Relaxed structures from a DFT study of gaseous SiH(OMe); name: hydrido(methoxo)silicon

They can include metastable forms and fragments. An ion may have rearranged or come apart. Learned potentials proposed many of the starting structures.

The neutral form of SiH(OMe) (1 C, 4 H, 1 O and 1 Si atoms, singlet), relaxed in ωB97X-D3(BJ):
7
pbc="F F F"
Si -1.64 0.139 -1.155
H -0.364 0.005 -2.016
C 0.464 -0.035 0.643
O -0.91 0.092 0.312
H 0.603 -0.934 1.248
H 0.77 0.835 1.229
H 1.076 -0.103 -0.262

The cation of SiH(OMe) (1 C, 4 H, 1 O and 1 Si atoms, charge +1, doublet), relaxed in ωB97X-D3(BJ):
7
pbc="F F F"
Si -1.427 -0.135 -1.225
H -1.273 0.298 -2.657
C 0.58 -0.043 0.862
O -0.124 0.069 -0.406
H -0.089 -0.464 1.609
H 0.896 0.962 1.132
H 1.437 -0.688 0.686

The anion of SiH(OMe) (1 C, 4 H, 1 O and 1 Si atoms, charge -1, doublet), relaxed in ωB97X-D3(BJ):
7
pbc="F F F"
Si -1.654 0.058 -1.153
H -0.395 -0.497 -1.891
C 0.447 0.074 0.615
O -0.832 0.528 0.308
H 0.476 -1.022 0.737
H 0.786 0.53 1.558
H 1.172 0.33 -0.174
